Relaxed crystal structures

NaAgCo2O4 (P-6m2), relaxed in r2SCAN+U:
{"group": "P-6m2", "cell": {"a": 2.87, "c": 11.357}, "sites": [["Ag", "1c", "1/3", "2/3", 0], ["Na", "1d", "1/3", "2/3", 0.5], ["Co", "2g", 0, 0, 0.2693], ["O", "2h", "1/3", "2/3", 0.1852], ["O", "2i", "2/3", "1/3", 0.3573]]}

NaCo2AuO4 (P-6m2), relaxed in r2SCAN+U:
{"group": "P-6m2", "cell": {"a": 2.882, "c": 11.305}, "sites": [["Au", "1c", "1/3", "2/3", 0], ["Na", "1d", "1/3", "2/3", 0.5], ["Co", "2g", 0, 0, 0.2689], ["O", "2h", "1/3", "2/3", 0.1847], ["O", "2i", "2/3", "1/3", 0.3568]]}

LiCo2AuO4 (P-3m1), relaxed in r2SCAN+U:
{"group": "P-3m1", "cell": {"a": 2.851, "c": 10.752}, "sites": [["Au", "1a", 0, 0, 0], ["Li", "1b", 0, 0, 0.5], ["Co", "2d", "1/3", "2/3", 0.2844], ["O", "2c", 0, 0, 0.1949], ["O", "2d", "2/3", "1/3", 0.3785]]}

NaCo2AuO4 (P-3m1), relaxed in r2SCAN+U:
{"group": "P-3m1", "cell": {"a": 2.885, "c": 11.256}, "sites": [["Au", "1a", 0, 0, 0], ["Na", "1b", 0, 0, 0.5], ["Co", "2d", "1/3", "2/3", 0.2699], ["O", "2c", 0, 0, 0.1855], ["O", "2d", "2/3", "1/3", 0.3581]]}

NaCo2AuO4 (P-6m2), relaxed in r2SCAN+U:
{"group": "P-6m2", "cell": {"a": 2.872, "c": 11.467}, "sites": [["Au", "1c", "1/3", "2/3", 0], ["Na", "1b", 0, 0, 0.5], ["Co", "2g", 0, 0, 0.2655], ["O", "2h", "1/3", "2/3", 0.1824], ["O", "2i", "2/3", "1/3", 0.3536]]}

Li2CoAlO4 (R-3m), relaxed in r2SCAN+U:
{"group": "R-3m", "cell": {"a": 2.802, "c": 28.168}, "sites": [["Co", "3a", 0, 0, 0], ["Al", "3b", 0, 0, 0.5], ["Li", "6c", 0, 0, 0.2505], ["O", "6c", 0, 0, 0.3698], ["O", "6c", 0, 0, 0.1306]]}
